Relaxed structures from a DFT study of As on Al's site at the prismatic stacking fault on (11-20) in AlN (P63mc)

They can include metastable forms and reference structures, such as a clean host or a free molecule. Learned potentials proposed many of the starting structures, and made any amorphous part.

A guest at one site (Al119AsN120), relaxed in r2SCAN:
240
Lattice="9.9579 0 0 0 10.7633 0 -2.4895 0 23.4933" pbc="T T T"
Al 0.009 0.898 0.715
N 3.088 0.897 0.711
Al 4.987 0.897 0.709
N 8.068 0.898 0.717
N 0.599 4.487 0.715
Al 2.498 4.487 0.714
N 5.578 4.487 0.713
Al 7.477 4.487 0.717
Al 0.009 6.28 0.717
N 3.088 6.28 0.715
Al 4.988 6.279 0.714
N 8.067 6.28 0.718
N 0.598 9.868 0.715
Al 2.498 9.868 0.713
N 5.577 9.867 0.714
Al 7.477 9.868 0.718
N 0.598 1.798 2.267
Al 2.497 1.797 2.261
N 5.579 1.797 2.255
Al 7.478 1.797 2.268
Al 0.009 3.591 2.269
N 3.088 3.59 2.266
Al 4.988 3.589 2.264
N 8.067 3.591 2.271
N 0.598 7.178 2.27
Al 2.498 7.178 2.267
N 5.577 7.177 2.266
Al 7.477 7.178 2.271
Al 0.008 8.972 2.268
N 3.087 8.971 2.265
Al 4.987 8.969 2.266
N 8.066 8.972 2.272
Al 0.008 0.9 3.818
N 3.085 0.901 3.81
Al 4.987 0.898 3.801
N 8.07 0.899 3.821
N 0.6 4.489 3.821
Al 2.5 4.488 3.82
N 5.577 4.487 3.815
Al 7.475 4.49 3.822
Al 0.008 6.282 3.824
N 3.087 6.282 3.82
Al 4.987 6.28 3.818
N 8.066 6.284 3.826
N 0.597 9.87 3.821
Al 2.498 9.87 3.816
N 5.576 9.867 3.818
Al 7.475 9.871 3.825
N 5.586 1.791 5.338
N 0.594 1.802 5.374
Al 2.494 1.801 5.362
Al 7.483 1.799 5.373
Al 0.006 3.597 5.373
N 3.089 3.594 5.375
Al 4.994 3.585 5.369
N 8.068 3.596 5.377
N 0.595 7.18 5.38
Al 2.496 7.182 5.371
N 5.576 7.179 5.369
Al 7.475 7.183 5.38
Al 0.001 8.971 5.371
N 3.087 8.972 5.366
Al 4.988 8.969 5.373
N 8.061 8.979 5.386
Al 0.024 0.891 6.919
N 3.082 0.884 6.884
Al 4.961 0.88 6.865
N 8.08 0.917 6.947
N 0.594 4.49 6.93
Al 2.492 4.504 6.921
N 5.587 4.498 6.908
Al 7.484 4.5 6.93
Al 0.007 6.288 6.936
N 3.079 6.297 6.928
Al 4.982 6.274 6.914
N 8.072 6.296 6.937
N 0.587 9.864 6.923
Al 2.486 9.873 6.909
N 5.576 9.855 6.935
Al 7.474 9.886 6.942
N 5.459 1.839 8.344
N 0.764 1.796 8.446
Al 7.346 1.833 8.444
Al 2.667 1.812 8.482
Al 0.03 3.569 8.483
N 3.093 3.637 8.473
Al 4.969 3.604 8.457
N 8.09 3.568 8.48
N 0.597 7.201 8.504
Al 2.493 7.203 8.492
N 5.582 7.151 8.466
Al 7.472 7.203 8.493
Al 4.962 8.923 8.482
Al -0.005 8.985 8.483
N 3.073 8.982 8.46
N 8.066 8.999 8.51
Al 5.252 0.888 10.011
N 3.229 0.967 10.018
N 7.276 0.965 10.017
N 0.609 4.422 10.01
N 5.59 4.412 10.002
Al 2.508 4.495 10.009
Al 7.485 4.462 10.008
Al 0.005 6.273 10.009
N 3.1 6.348 10.011
Al 4.999 6.279 10.01
N 8.07 6.33 10.006
N 0.641 9.928 9.979
Al 2.601 9.926 9.992
Al 7.363 9.853 10.025
As 0.03 1.032 10.062
N 5.497 9.649 10.067
Al 2.682 0.891 11.829
N 3.096 4.419 11.814
N 8.081 4.417 11.813
Al 0.016 4.494 11.814
Al 4.994 4.47 11.81
N 0.611 6.348 11.808
Al 2.511 6.279 11.814
N 5.585 6.321 11.819
Al 7.478 6.263 11.81
N 3.064 9.763 11.815
Al 4.937 9.81 11.837
N 8.116 9.836 11.789
Al 0.048 9.882 11.823
N 0.78 0.934 11.873
N 5.466 0.856 11.95
Al 7.35 0.87 11.85
Al 0.026 1.818 13.34
N 8.084 1.77 13.32
N 0.604 3.599 13.338
Al 2.499 3.571 13.342
N 5.591 3.582 13.343
Al 7.483 3.557 13.33
Al 0.005 7.192 13.333
N 3.096 7.159 13.348
Al 4.992 7.178 13.343
N 8.074 7.165 13.33
Al 2.488 8.937 13.346
N 0.599 8.973 13.345
Al 7.487 8.952 13.315
N 3.1 1.806 13.394
Al 4.974 1.806 13.409
N 5.594 8.949 13.356
N 0.594 0.9 14.894
Al 2.493 0.884 14.91
N 5.591 0.895 14.938
Al 7.485 0.883 14.899
Al 0.007 4.493 14.895
N 3.09 4.478 14.897
Al 4.99 4.486 14.897
N 8.068 4.471 14.888
N 0.597 6.284 14.89
Al 2.498 6.265 14.898
N 5.581 6.274 14.898
Al 7.477 6.266 14.889
Al 0.004 9.871 14.898
N 3.091 9.856 14.893
Al 4.996 9.867 14.897
N 8.067 9.853 14.885
Al 0.011 1.796 16.45
N 8.073 1.791 16.446
N 0.601 3.589 16.443
Al 2.502 3.583 16.448
N 5.578 3.585 16.45
Al 7.478 3.583 16.445
Al 0.01 7.176 16.444
N 3.089 7.171 16.446
Al 4.99 7.172 16.447
N 8.068 7.169 16.44
N 0.601 8.969 16.444
Al 2.503 8.965 16.447
Al 7.476 8.963 16.441
N 3.087 1.788 16.458
Al 4.989 1.791 16.469
N 5.578 8.964 16.451
N 0.599 0.895 18
Al 2.499 0.893 18.006
N 5.581 0.893 18.015
Al 7.479 0.893 18
N -1.89 4.482 17.997
Al 0.01 4.484 17.998
N 3.089 4.483 18.001
Al 4.989 4.484 18.001
N 0.599 6.278 17.997
Al 2.499 6.276 18
N 5.579 6.276 18.001
Al 7.478 6.276 17.997
N -1.89 9.863 17.995
Al 0.01 9.865 17.998
N 3.089 9.863 18.001
Al 4.99 9.864 18.002
N -1.89 7.174 19.549
N -1.889 1.793 19.552
Al 0.009 1.793 19.552
N 3.089 1.793 19.555
Al 4.989 1.793 19.56
N 0.599 3.587 19.55
Al 2.499 3.586 19.552
N 5.578 3.587 19.554
Al 7.478 3.586 19.551
Al 0.009 7.175 19.55
N 3.089 7.174 19.551
Al 4.989 7.174 19.553
N 0.599 8.968 19.55
Al 2.499 8.967 19.552
N 5.579 8.967 19.555
Al 7.478 8.968 19.55
N 0.599 0.896 21.103
Al 2.498 0.896 21.105
N 5.579 0.895 21.11
Al 7.478 0.896 21.104
N -1.89 4.485 21.103
Al 0.009 4.485 21.103
N 3.089 4.485 21.104
Al 4.988 4.485 21.105
N 0.599 6.278 21.103
Al 2.499 6.278 21.104
N 5.578 6.278 21.106
Al 7.478 6.278 21.104
N -1.89 9.866 21.103
Al 0.009 9.866 21.103
N 3.089 9.866 21.104
Al 4.989 9.866 21.106
N -1.891 1.795 22.656
Al 0.009 1.795 22.654
N 3.089 1.795 22.654
Al 4.988 1.795 22.659
N 0.599 3.588 22.655
Al 2.499 3.588 22.655
N 5.578 3.588 22.658
Al 7.478 3.589 22.657
N -1.891 7.176 22.656
Al 0.009 7.176 22.655
N 3.088 7.176 22.656
Al 4.988 7.176 22.658
N 0.599 8.969 22.655
Al 2.499 8.969 22.656
N 5.578 8.969 22.659
Al 7.477 8.97 22.656

A guest at one site (Al119AsN120), relaxed in r2SCAN:
240
Lattice="9.9579 0 0 0 10.7633 0 -2.4895 0 23.4933" pbc="T T T"
Al 0.007 0.896 0.703
N 3.089 0.895 0.715
Al 4.987 0.896 0.715
N 8.066 0.895 0.711
N 0.598 4.487 0.709
Al 2.498 4.486 0.714
N 5.577 4.485 0.714
Al 7.477 4.485 0.713
Al 0.008 6.279 0.713
N 3.088 6.279 0.717
Al 4.987 6.278 0.716
N 8.066 6.278 0.715
N 0.598 9.866 0.708
Al 2.498 9.866 0.713
N 5.577 9.866 0.714
Al 7.476 9.866 0.712
N 0.599 1.8 2.243
Al 2.498 1.798 2.262
N 5.576 1.797 2.265
Al 7.474 1.798 2.259
Al 0.009 3.592 2.26
N 3.088 3.591 2.267
Al 4.987 3.59 2.267
N 8.066 3.59 2.266
N 0.598 7.179 2.264
Al 2.498 7.179 2.267
N 5.577 7.177 2.268
Al 7.476 7.178 2.266
Al 0.007 8.97 2.259
N 3.088 8.971 2.267
Al 4.987 8.971 2.267
N 8.066 8.971 2.265
Al 0.005 0.902 3.784
N 3.09 0.903 3.814
Al 4.987 0.901 3.817
N 8.063 0.901 3.809
N 0.599 4.496 3.807
Al 2.497 4.493 3.817
N 5.577 4.489 3.819
Al 7.477 4.491 3.817
Al 0.009 6.285 3.819
N 3.087 6.286 3.823
Al 4.987 6.282 3.822
N 8.066 6.285 3.822
N 0.597 9.872 3.805
Al 2.497 9.874 3.815
N 5.576 9.869 3.819
Al 7.474 9.871 3.814
N 0.597 1.807 5.308
Al 2.496 1.805 5.364
N 5.578 1.8 5.37
Al 7.474 1.806 5.358
Al 0.014 3.602 5.359
N 3.087 3.602 5.374
Al 4.987 3.594 5.373
N 8.069 3.599 5.372
N 0.598 7.19 5.37
Al 2.497 7.189 5.374
N 5.576 7.178 5.377
Al 7.476 7.184 5.373
Al 0.006 8.975 5.356
N 3.087 8.98 5.372
Al 4.985 8.971 5.371
N 8.063 8.978 5.37
Al -0.006 0.892 6.837
N 3.108 0.908 6.912
Al 4.994 0.89 6.918
N 8.054 0.905 6.909
N 0.6 4.53 6.901
Al 2.497 4.515 6.919
N 5.581 4.487 6.926
Al 7.481 4.506 6.92
Al 0.01 6.315 6.933
N 3.084 6.31 6.938
Al 4.984 6.28 6.93
N 8.068 6.302 6.933
N 0.596 9.874 6.897
Al 2.494 9.891 6.914
N 5.573 9.858 6.928
Al 7.467 9.878 6.918
N 0.637 1.837 8.254
Al 0.021 3.594 8.433
Al 2.503 1.832 8.451
N 5.585 1.784 8.484
Al 7.475 1.819 8.46
N 3.107 3.611 8.465
Al 4.992 3.573 8.48
N 8.081 3.595 8.47
N 0.599 7.241 8.509
Al 2.495 7.221 8.5
N 5.582 7.178 8.485
Al 7.478 7.206 8.489
Al -0.001 9.036 8.477
N 3.076 9.01 8.49
Al 4.976 8.958 8.487
N 8.072 8.994 8.479
Al 4.98 0.908 10.02
N 3.071 1.007 10.035
N 8.045 0.952 10.016
N 0.618 4.448 9.965
N 5.592 4.42 10.004
Al 2.511 4.492 9.993
Al 7.489 4.483 9.999
Al 0.015 6.283 10.007
N 3.101 6.348 10.01
Al 4.996 6.276 10.009
N 8.075 6.343 10.008
N 5.582 9.814 10.004
Al 2.5 9.938 10
Al 7.475 9.852 10.01
N 0.57 10.008 9.993
As 0.035 1.234 10.156
N 5.58 0.945 11.825
N 3.096 4.408 11.805
N 8.084 4.402 11.8
Al 0.024 4.451 11.785
Al 4.995 4.477 11.809
N 0.608 6.316 11.812
Al 2.505 6.262 11.815
N 5.589 6.331 11.813
Al 7.485 6.257 11.814
N 3.109 9.766 11.794
Al 4.997 9.844 11.808
N 8.067 9.781 11.81
Al 2.529 0.846 11.893
Al 7.463 0.862 11.852
Al 0.004 9.843 11.855
N 0.689 0.75 12.132
Al 2.503 3.55 13.334
N 0.606 3.565 13.333
N 5.594 3.59 13.337
Al 7.486 3.554 13.33
Al 0.005 7.148 13.346
N 3.098 7.147 13.342
N 8.07 7.14 13.342
Al 4.988 7.181 13.336
Al 2.488 8.925 13.329
Al 7.478 8.923 13.341
N 5.587 8.963 13.341
Al 0.012 1.781 13.444
N 3.123 1.781 13.38
Al 5 1.809 13.355
N 8.075 1.767 13.357
N 0.597 8.905 13.36
Al 2.495 0.874 14.919
N 5.585 0.888 14.903
Al 7.479 0.868 14.914
Al 0.011 4.469 14.896
N 3.089 4.461 14.891
Al 4.987 4.481 14.893
N 8.07 4.458 14.89
Al 7.475 6.249 14.897
N 0.6 6.253 14.902
Al 2.498 6.252 14.896
N 5.578 6.272 14.893
N 3.084 9.843 14.885
N 8.071 9.841 14.891
Al 0.017 9.85 14.901
Al 4.984 9.862 14.893
N 0.6 0.881 14.985
Al 2.501 3.571 16.449
N 5.579 3.58 16.444
Al 7.478 3.573 16.448
Al 0.011 7.158 16.448
N 3.089 7.159 16.444
Al 4.988 7.165 16.445
N 8.067 7.157 16.443
Al 2.498 8.952 16.445
N 5.578 8.959 16.443
Al 7.48 8.952 16.446
Al 0.006 1.784 16.496
N 3.095 1.78 16.461
Al 4.991 1.784 16.454
N 8.064 1.78 16.459
N 0.6 3.575 16.453
N 0.6 8.949 16.454
N 0.601 0.882 18.032
Al 2.5 0.884 18.01
N 5.578 0.885 18.006
Al 7.475 0.883 18.008
N -1.89 4.474 17.999
Al 0.01 4.477 18.003
N 3.089 4.474 18
Al 4.988 4.476 17.998
N 0.6 6.267 18.004
Al 2.499 6.267 18
N 5.578 6.269 17.999
Al 7.478 6.267 17.999
N -1.89 9.854 17.998
Al 0.011 9.853 18.004
N 3.088 9.854 17.998
Al 4.988 9.856 17.998
N -1.891 7.167 19.55
N -1.891 1.787 19.555
Al 0.008 1.786 19.568
N 3.09 1.787 19.558
Al 4.988 1.787 19.554
N 0.599 3.58 19.556
Al 2.499 3.58 19.554
N 5.578 3.58 19.551
Al 7.477 3.58 19.552
Al 0.009 7.167 19.553
N 3.089 7.167 19.551
Al 4.988 7.168 19.551
N 0.599 8.958 19.557
Al 2.498 8.96 19.552
N 5.578 8.961 19.551
Al 7.478 8.96 19.551
N 0.6 0.889 21.115
Al 2.499 0.891 21.108
N 5.577 0.89 21.105
Al 7.476 0.89 21.103
N -1.891 4.481 21.102
Al 0.009 4.481 21.105
N 3.088 4.48 21.104
Al 4.988 4.48 21.102
N 0.599 6.273 21.107
Al 2.498 6.273 21.104
N 5.578 6.273 21.104
Al 7.477 6.273 21.103
N -1.891 9.861 21.101
Al 0.009 9.86 21.105
N 3.088 9.861 21.103
Al 4.987 9.861 21.102
N -1.891 1.793 22.649
Al 0.008 1.792 22.659
N 3.088 1.792 22.657
Al 4.987 1.792 22.654
N 0.599 3.585 22.658
Al 2.498 3.585 22.657
N 5.577 3.585 22.655
Al 7.477 3.585 22.653
N -1.891 7.173 22.654
Al 0.009 7.173 22.657
N 3.088 7.173 22.656
Al 4.987 7.173 22.655
N 0.599 8.965 22.658
Al 2.498 8.966 22.656
N 5.577 8.965 22.655
Al 7.477 8.965 22.653

A guest at one site (Al119AsN120), relaxed in r2SCAN:
240
Lattice="9.9579 0 0 0 10.7633 0 -2.4895 0 23.4933" pbc="T T T"
Al 0.016 0.898 0.71
N 3.095 0.898 0.711
Al 4.994 0.898 0.715
N 8.073 0.897 0.71
N 0.606 4.488 0.7
Al 2.505 4.487 0.716
N 5.585 4.486 0.713
Al 7.484 4.486 0.713
Al 0.017 6.28 0.715
N 3.095 6.281 0.714
Al 4.995 6.28 0.717
N 8.074 6.28 0.713
N 0.605 9.869 0.71
Al 2.505 9.868 0.715
N 5.584 9.868 0.713
Al 7.484 9.867 0.714
N 0.607 1.798 2.254
Al 2.507 1.8 2.265
N 5.586 1.795 2.265
Al 7.485 1.797 2.263
Al 0.018 3.592 2.256
N 3.1 3.591 2.266
Al 4.998 3.591 2.271
N 8.074 3.589 2.261
N 0.607 7.181 2.262
Al 2.505 7.177 2.27
N 5.587 7.177 2.268
Al 7.488 7.176 2.269
Al 0.017 8.972 2.266
N 3.096 8.972 2.267
Al 4.995 8.97 2.268
N 8.074 8.971 2.265
Al 0.018 0.909 3.809
N 3.097 0.902 3.818
Al 4.994 0.899 3.818
N 8.074 0.9 3.814
N 0.61 4.487 3.786
Al 2.505 4.487 3.827
N 5.595 4.487 3.822
Al 7.495 4.488 3.82
Al 0.029 6.281 3.825
N 3.099 6.284 3.822
Al 4.998 6.278 3.822
N 8.082 6.282 3.82
N 0.605 9.88 3.812
Al 2.505 9.873 3.819
N 5.584 9.867 3.82
Al 7.484 9.871 3.816
N 0.609 1.803 5.356
Al 2.507 1.814 5.366
N 5.587 1.789 5.375
Al 7.484 1.803 5.361
Al 0.038 3.615 5.383
N 3.121 3.594 5.376
Al 5.013 3.591 5.382
N 8.083 3.582 5.368
N 0.607 7.213 5.362
Al 2.504 7.178 5.378
N 5.592 7.173 5.377
Al 7.494 7.179 5.371
Al 0.016 8.987 5.366
N 3.095 8.98 5.376
Al 4.994 8.965 5.371
N 8.072 8.98 5.372
N 0.623 4.545 6.82
Al 0.001 0.926 6.892
N 3.087 0.914 6.925
Al 4.978 0.884 6.909
N 8.063 0.916 6.926
Al 2.439 4.502 6.913
N 5.647 4.466 6.946
Al 7.572 4.491 6.921
Al 0.036 6.252 6.906
N 3.117 6.29 6.932
Al 5.008 6.255 6.922
N 8.082 6.292 6.929
N 0.593 9.896 6.927
Al 2.492 9.889 6.916
N 5.581 9.863 6.928
Al 7.479 9.876 6.916
N 0.635 1.743 8.488
Al 7.414 1.744 8.482
Al 2.531 1.834 8.478
N 5.553 1.777 8.484
N 3.108 3.608 8.47
Al 4.987 3.573 8.469
N 0.612 7.196 8.458
Al 2.501 7.208 8.462
N 5.592 7.17 8.475
Al 7.479 7.197 8.46
Al 4.979 8.945 8.471
Al 0.006 8.96 8.463
N 3.091 8.99 8.468
N 8.071 8.969 8.466
N 8.064 3.563 8.565
As -0.257 3.123 9.432
Al 4.977 0.87 10.011
N 8.025 0.858 9.978
N 3.083 0.953 10.012
N 5.544 4.441 10.009
Al 2.585 4.538 9.972
Al 7.4 4.541 10.046
N 0.684 4.553 9.998
Al 4.992 6.317 10.009
Al 0.001 6.354 9.98
N 3.106 6.386 10.011
N 8.065 6.359 10.007
N 0.602 9.753 10.025
N 5.562 9.771 10.015
Al 7.455 9.805 10.008
Al 2.499 9.854 10.004
Al -0.019 0.806 10.064
Al 2.496 0.867 11.819
N 5.578 0.942 11.811
Al 7.471 0.856 11.8
N 3.087 4.444 11.804
Al 4.978 4.511 11.822
N 8.069 4.467 11.822
Al 2.501 6.299 11.809
Al 7.482 6.316 11.827
N 0.599 6.378 11.801
N 5.588 6.359 11.814
Al 0.014 9.812 11.837
N 3.092 9.784 11.814
N 8.07 9.763 11.815
Al 4.983 9.851 11.817
N 0.607 0.88 11.852
Al 0.008 4.552 11.855
Al 0.001 1.802 13.324
N 3.088 1.785 13.331
Al 4.982 1.812 13.325
N 8.065 1.78 13.316
N 0.599 3.595 13.328
Al 2.496 3.567 13.322
N 5.578 3.598 13.329
Al 7.471 3.565 13.326
N 3.092 7.164 13.346
Al 4.983 7.198 13.344
Al 2.498 8.945 13.345
Al 0.006 7.197 13.355
N 8.075 7.171 13.36
Al 7.469 8.946 13.352
N 0.609 8.96 13.37
N 5.579 8.976 13.35
N 0.593 0.908 14.892
Al 2.491 0.891 14.891
N 5.574 0.908 14.884
Al 7.473 0.891 14.886
Al 0.004 4.484 14.898
N 3.084 4.471 14.883
Al 4.983 4.49 14.892
N 8.064 4.469 14.885
N 0.597 6.273 14.893
Al 2.496 6.263 14.896
N 5.574 6.281 14.891
Al 7.472 6.262 14.901
Al 0.006 9.879 14.904
N 3.085 9.862 14.893
Al 4.983 9.88 14.898
N 8.064 9.863 14.894
Al 0.007 1.794 16.446
N 3.087 1.79 16.439
Al 4.986 1.795 16.442
N 8.064 1.791 16.436
N 0.598 3.587 16.442
Al 2.498 3.583 16.443
N 5.575 3.589 16.439
Al 7.475 3.583 16.444
Al 0.008 7.175 16.448
N 3.086 7.171 16.441
Al 4.987 7.177 16.446
N 8.066 7.171 16.443
N 0.597 8.969 16.447
Al 2.497 8.967 16.447
N 5.576 8.971 16.442
Al 7.476 8.967 16.448
N 0.598 0.896 17.996
Al 2.498 0.895 17.997
N 5.577 0.897 17.993
Al 7.477 0.895 17.995
N -1.891 4.483 17.992
Al 0.009 4.484 17.998
N 3.088 4.483 17.993
Al 4.988 4.485 17.996
N 0.599 6.278 17.997
Al 2.499 6.277 17.999
N 5.578 6.279 17.995
Al 7.477 6.277 17.999
N -1.891 9.865 17.996
Al 0.009 9.866 18.001
N 3.088 9.865 17.996
Al 4.988 9.867 17.999
N -1.889 1.794 19.544
N 3.09 1.794 19.546
Al 4.989 1.794 19.549
N 0.601 3.587 19.547
Al 2.5 3.587 19.55
N 5.579 3.588 19.545
Al 7.479 3.587 19.548
N -1.889 7.175 19.547
N 3.09 7.175 19.548
N 0.601 8.969 19.55
N 5.579 8.969 19.548
Al 0.011 1.794 19.55
Al 0.011 7.175 19.552
Al 4.99 7.176 19.551
Al 2.5 8.969 19.552
Al 7.479 8.969 19.551
N 0.602 0.897 21.1
Al 2.502 0.897 21.103
N 5.581 0.897 21.098
Al 7.481 0.897 21.1
N -1.887 4.485 21.095
Al 0.013 4.485 21.103
N 3.091 4.485 21.099
Al 4.991 4.485 21.101
N 0.602 6.279 21.101
Al 2.502 6.278 21.104
N 5.581 6.279 21.1
Al 7.481 6.278 21.103
N -1.887 9.867 21.099
Al 0.012 9.867 21.104
N 3.092 9.867 21.101
Al 4.991 9.867 21.103
N -1.886 1.795 22.648
Al 0.014 1.796 22.655
N 3.093 1.795 22.652
Al 4.993 1.795 22.653
N 0.604 3.589 22.653
Al 2.504 3.589 22.656
N 5.582 3.588 22.65
Al 7.483 3.589 22.65
N -1.886 7.177 22.651
Al 0.014 7.176 22.657
N 3.093 7.176 22.654
Al 4.993 7.176 22.656
N 0.604 8.97 22.654
Al 2.503 8.97 22.656
N 5.582 8.97 22.653
Al 7.483 8.97 22.655

A guest at one site (Al119AsN120), relaxed in r2SCAN:
240
Lattice="9.9579 0 0 0 10.7633 0 -2.4895 0 23.4933" pbc="T T T"
Al 0.014 0.9 0.718
N 3.092 0.901 0.716
Al 4.992 0.901 0.717
N 8.072 0.902 0.718
N 0.602 4.489 0.71
Al 2.502 4.489 0.713
N 5.581 4.489 0.713
Al 7.48 4.49 0.714
Al 0.011 6.282 0.709
N 3.091 6.282 0.713
Al 4.99 6.283 0.714
N 8.069 6.283 0.713
N 0.603 9.871 0.709
Al 2.503 9.871 0.715
N 5.581 9.871 0.714
Al 7.481 9.872 0.714
N 0.605 1.8 2.271
Al 2.505 1.8 2.269
N 5.585 1.801 2.268
Al 7.484 1.801 2.271
Al 0.013 3.59 2.261
N 3.093 3.594 2.265
Al 4.992 3.593 2.265
N 8.071 3.595 2.269
N 0.601 7.181 2.258
Al 2.501 7.182 2.265
N 5.58 7.183 2.266
Al 7.479 7.185 2.263
Al 0.014 8.978 2.26
N 3.093 8.975 2.267
Al 4.992 8.977 2.269
N 8.071 8.978 2.266
Al 0.024 0.908 3.832
N 3.097 0.909 3.82
Al 4.997 0.907 3.824
N 8.082 0.914 3.827
N 0.6 4.485 3.811
Al 2.5 4.492 3.815
N 5.581 4.492 3.818
Al 7.48 4.496 3.818
Al 0.009 6.279 3.805
N 3.089 6.284 3.817
Al 4.987 6.286 3.818
N 8.066 6.289 3.817
N 0.608 9.88 3.804
Al 2.509 9.876 3.823
N 5.584 9.878 3.818
Al 7.482 9.885 3.816
N 0.6 7.186 5.335
Al 0.008 8.963 5.335
N 0.612 1.8 5.405
Al 2.517 1.797 5.387
N 5.606 1.807 5.372
Al 7.503 1.811 5.386
Al 0.012 3.594 5.362
N 3.086 3.598 5.37
Al 4.985 3.59 5.365
N 8.072 3.616 5.389
Al 2.499 7.192 5.366
N 5.575 7.184 5.37
Al 7.469 7.203 5.359
N 3.1 8.978 5.373
Al 4.995 8.982 5.376
N 8.067 8.988 5.363
N 3.161 0.891 6.895
Al 5.029 0.887 6.917
N 8.097 0.928 6.947
Al 2.52 4.511 6.917
N 5.542 4.494 6.921
N 0.61 4.605 6.864
Al 7.425 4.552 6.896
N 3.087 6.305 6.928
Al 4.975 6.295 6.923
N 8.05 6.324 6.922
Al -0.013 6.355 6.898
N 0.601 9.783 6.879
Al 2.495 9.886 6.928
N 5.607 9.859 6.932
Al 7.502 9.889 6.928
Al 0.055 0.825 6.954
As -0.039 3.529 8.399
N 0.853 1.225 8.54
Al 2.575 1.711 8.507
N 5.606 1.792 8.488
Al 7.492 1.824 8.501
N 3.063 3.564 8.466
Al 4.972 3.563 8.481
N 7.951 3.701 8.493
N 0.598 7.171 8.466
Al 2.488 7.213 8.481
N 5.574 7.177 8.484
Al 7.463 7.227 8.487
Al 0.03 8.956 8.489
N 3.099 8.989 8.485
Al 4.992 8.966 8.49
N 8.091 8.994 8.48
N 0.562 4.473 9.941
Al 0.048 0.754 10.046
Al 5.049 0.889 10.032
N 8.107 0.965 10.02
N 5.533 4.435 10.011
Al 2.507 4.483 9.982
Al 7.412 4.553 10.033
Al -0.017 6.343 10.007
N 3.073 6.338 10.001
Al 4.967 6.292 10.009
N 8.049 6.383 10.026
N 5.617 9.794 10.019
Al 2.497 9.868 10.019
Al 7.506 9.862 10.019
N 3.191 0.946 10.068
N 0.606 9.634 10.11
N 0.631 0.897 11.842
Al 2.534 0.866 11.831
N 5.622 0.946 11.836
Al 7.508 0.884 11.828
N 3.062 4.41 11.797
N 8.05 4.434 11.808
Al -0.023 4.484 11.805
Al 4.963 4.488 11.816
N 0.592 6.312 11.805
Al 2.489 6.267 11.809
N 5.567 6.342 11.815
Al 7.463 6.301 11.831
N 3.114 9.776 11.831
N 8.082 9.796 11.832
Al 5.004 9.859 11.82
Al 0.022 9.804 11.865
Al 0.017 1.79 13.334
Al 4.994 1.807 13.339
N 8.084 1.786 13.349
N 0.592 3.583 13.319
Al 2.486 3.552 13.328
N 5.574 3.595 13.334
Al 7.467 3.561 13.332
N 3.085 7.144 13.342
Al 0.006 7.169 13.348
Al 4.976 7.192 13.343
Al 2.504 8.931 13.347
N 3.101 1.778 13.352
N 8.072 7.163 13.354
N 0.613 8.938 13.385
Al 7.474 8.946 13.35
N 5.585 8.967 13.353
N 0.601 0.892 14.9
Al 2.5 0.877 14.9
N 5.581 0.9 14.897
Al 7.479 0.884 14.898
Al 0.001 4.475 14.889
N 3.08 4.463 14.885
Al 4.979 4.486 14.893
N 8.06 4.469 14.888
N 0.594 6.263 14.897
Al 2.491 6.253 14.897
N 5.571 6.277 14.894
Al 7.47 6.26 14.901
N 3.091 9.849 14.9
Al 0.01 9.863 14.912
Al 4.988 9.871 14.9
N 8.069 9.855 14.901
Al 0.009 1.786 16.449
N 3.089 1.783 16.448
Al 4.988 1.79 16.448
N 8.067 1.787 16.448
N 0.597 3.579 16.44
Al 2.497 3.575 16.444
N 5.575 3.585 16.442
Al 7.475 3.579 16.445
Al 0.008 7.167 16.448
N 3.086 7.163 16.443
Al 4.986 7.172 16.447
N 8.065 7.166 16.445
N 5.578 8.965 16.449
N 0.599 8.96 16.457
Al 2.499 8.958 16.451
Al 7.477 8.961 16.451
N 0.599 0.891 18.002
Al 2.499 0.89 18.001
N 5.578 0.893 18.001
Al 7.478 0.891 18.001
N -1.891 4.479 17.996
Al 0.009 4.478 17.996
N 3.087 4.478 17.995
Al 4.987 4.481 17.997
N 0.598 6.271 18
Al 2.498 6.271 17.999
N 5.577 6.274 17.999
Al 7.477 6.272 18
N -1.89 9.861 18.001
Al 0.009 9.861 18.005
N 3.089 9.86 18.001
Al 4.988 9.863 18.001
N 0.599 3.584 19.549
N 5.578 3.585 19.55
Al 7.478 3.584 19.55
N -1.89 7.173 19.549
N 3.089 7.172 19.549
N -1.89 1.792 19.552
Al 0.01 1.791 19.553
N 3.089 1.791 19.552
Al 4.989 1.792 19.553
Al 2.499 3.584 19.55
Al 0.01 7.172 19.551
Al 4.988 7.173 19.551
N 0.6 8.965 19.555
Al 2.499 8.965 19.554
N 5.579 8.966 19.553
Al 7.478 8.966 19.553
N 0.601 0.896 21.105
Al 2.5 0.896 21.105
N 5.58 0.897 21.105
Al 7.479 0.896 21.105
N -1.889 4.484 21.1
Al 0.011 4.484 21.102
N 3.09 4.484 21.101
Al 4.989 4.484 21.102
N 0.6 6.277 21.103
Al 2.5 6.277 21.103
N 5.579 6.277 21.103
Al 7.479 6.277 21.102
N -1.889 9.867 21.102
Al 0.011 9.866 21.105
N 3.09 9.866 21.104
Al 4.989 9.867 21.104
N -1.888 1.796 22.656
Al 0.012 1.795 22.657
N 3.091 1.796 22.656
Al 4.991 1.796 22.658
N 0.601 3.589 22.654
Al 2.501 3.589 22.655
N 5.58 3.589 22.656
Al 7.48 3.589 22.654
N -1.888 7.178 22.651
Al 0.011 7.177 22.655
N 3.09 7.178 22.654
Al 4.99 7.178 22.654
N 0.602 8.97 22.657
Al 2.501 8.971 22.657
N 5.58 8.971 22.656
Al 7.48 8.971 22.654
